Relaxed structures from a DFT study of a vacancy of Ga next to a vacancy of N in GaN (P63mc)

They can include metastable forms and reference structures, such as a clean host or a free molecule. Learned potentials proposed many of the starting structures, and made any amorphous part.

A periodic cell (77 Ga and 77 N atoms, charge -2), relaxed in HSE06:
154
Lattice="11.1438 -2.7574 5.1846 -1.592 -8.2721 10.3692 6.3679 -5.5148 -10.3692" pbc="T T T"
N 7.999 -6.446 -8.409
Ga 6.329 -7.327 -7.782
N 6.382 -7.352 -5.819
N 9.567 -7.357 -5.816
N 12.75 -7.35 -5.843
N 4.78 -4.585 -5.818
Ga 6.351 -9.182 -5.206
Ga 4.743 -6.452 -5.224
Ga 7.962 -6.443 -5.188
Ga 11.165 -6.447 -5.17
N 12.595 -9.116 -3.281
N 16.063 -9.115 -3.282
N 6.35 -9.198 -3.24
N 9.514 -9.204 -3.226
N 4.8 -6.418 -3.213
N 7.967 -6.436 -3.229
N 11.14 -6.402 -3.223
N 3.184 -3.671 -3.227
N 6.374 -3.666 -3.231
Ga 4.769 -10.117 -2.584
Ga 7.946 -10.109 -2.595
Ga 11.183 -10.083 -2.6
Ga 6.368 -7.352 -2.601
Ga 9.57 -7.362 -2.605
Ga 12.752 -7.402 -2.602
Ga 15.908 -7.402 -2.601
Ga 4.781 -4.595 -2.596
Ga 7.961 -4.599 -2.6
N 3.185 -7.351 -0.657
N 6.367 -12.871 -0.638
N 4.779 -10.115 -0.629
N 7.953 -10.113 -0.634
N 11.133 -10.107 -0.635
N 6.374 -7.357 -0.637
N 9.552 -7.353 -0.641
N 12.735 -7.342 -0.634
N 4.778 -4.587 -0.632
N 7.961 -4.596 -0.642
N 11.141 -4.589 -0.633
N 3.187 -1.833 -0.641
N 14.33 -10.117 -0.463
Ga 4.764 -11.96 0.017
Ga 7.961 -11.953 -0.002
Ga 11.164 -11.938 -0.023
Ga 14.329 -11.903 -0.002
Ga 6.366 -9.193 0.006
Ga 9.557 -9.194 -0.005
Ga 12.773 -9.208 -0.041
Ga 4.774 -6.437 -0.016
Ga 7.964 -6.436 -0.004
Ga 11.152 -6.44 -0.007
Ga 14.329 -6.443 -0.008
Ga 3.181 -3.672 -0.001
Ga 6.373 -3.676 0.004
Ga 9.549 -3.677 0.005
Ga 1.582 -0.926 0.014
N 9.567 -14.711 1.948
N 11.149 -11.952 1.943
N 1.591 -6.427 1.946
N 4.78 -6.436 1.947
N 7.964 -11.953 1.953
N 14.325 -11.978 1.983
N 4.787 -11.918 1.963
N 3.183 -9.18 1.951
N 6.373 -9.178 1.962
N 9.544 -9.189 1.958
N 12.713 -9.176 1.97
N 7.962 -6.43 1.952
N 11.135 -6.431 1.953
N 3.171 -3.679 1.952
N 6.373 -3.683 1.957
N 9.543 -3.678 1.957
Ga 14.329 -10.106 2.531
Ga 6.355 -12.878 2.583
Ga 9.559 -12.872 2.587
Ga 12.737 -12.873 2.598
Ga 4.775 -10.103 2.59
Ga 7.958 -10.115 2.589
Ga 11.147 -10.107 2.584
Ga 12.731 -7.353 2.589
Ga 3.184 -7.346 2.588
Ga 6.376 -7.343 2.597
Ga 9.546 -7.35 2.596
Ga 1.562 -4.587 2.589
Ga 4.77 -4.595 2.59
Ga 7.96 -4.604 2.63
Ga 11.142 -4.594 2.593
Ga 3.198 -1.84 2.6
Ga 6.381 -1.84 2.591
N 14.325 -15.619 4.524
N 6.371 -12.87 4.545
N 9.556 -12.872 4.543
N 1.594 -10.104 4.547
N 4.778 -10.104 4.549
N 7.96 -10.116 4.544
N 11.141 -10.114 4.547
N 3.188 -7.349 4.546
N 1.585 -4.594 4.542
N 4.77 -4.603 4.525
N 11.15 -4.601 4.527
N 12.732 -12.868 4.553
N 6.379 -7.352 4.559
N 9.543 -7.355 4.559
N 12.732 -7.347 4.551
N 7.962 -4.628 4.585
Ga 12.74 -14.715 5.192
Ga 4.771 -11.955 5.176
Ga 7.961 -11.958 5.179
Ga 11.143 -11.952 5.188
Ga 14.327 -11.943 5.174
Ga 3.185 -9.189 5.182
Ga 6.37 -9.195 5.184
Ga 9.552 -9.198 5.184
Ga 12.74 -9.191 5.168
Ga 1.594 -6.427 5.183
Ga 4.783 -6.422 5.183
Ga 11.138 -6.422 5.185
Ga 3.192 -3.683 5.195
Ga 6.37 -3.678 5.245
Ga 9.552 -3.677 5.245
Ga 7.962 -6.444 5.277
N 12.739 -14.695 7.139
N 7.957 -11.943 7.135
N 11.144 -11.938 7.143
N 3.188 -9.186 7.138
N 6.375 -9.187 7.134
N 9.547 -9.191 7.134
N 1.606 -6.44 7.14
N 4.825 -6.436 7.134
N 11.095 -6.436 7.135
Ga 6.473 -7.313 7.727
Ga 9.45 -7.316 7.729
Ga 9.551 -12.863 7.779
Ga 12.737 -12.876 7.773
Ga 1.593 -10.108 7.775
Ga 4.782 -10.102 7.774
Ga 7.96 -10.113 7.77
Ga 11.145 -10.099 7.773
Ga 0.005 -7.355 7.777
Ga 3.218 -7.345 7.774
N 4.782 -10.108 9.727
N 7.962 -10.114 9.724
N 11.146 -10.104 9.728
N 3.193 -7.351 9.727
N 6.389 -7.346 9.691
N 9.531 -7.348 9.693
Ga 6.376 -9.175 10.349
Ga 11.145 -11.946 10.364
Ga 3.188 -9.19 10.366
Ga 9.549 -9.178 10.352
N 11.145 -11.948 12.317
N 6.372 -9.19 12.302
N 9.561 -9.195 12.309
Ga 7.962 -10.107 12.957
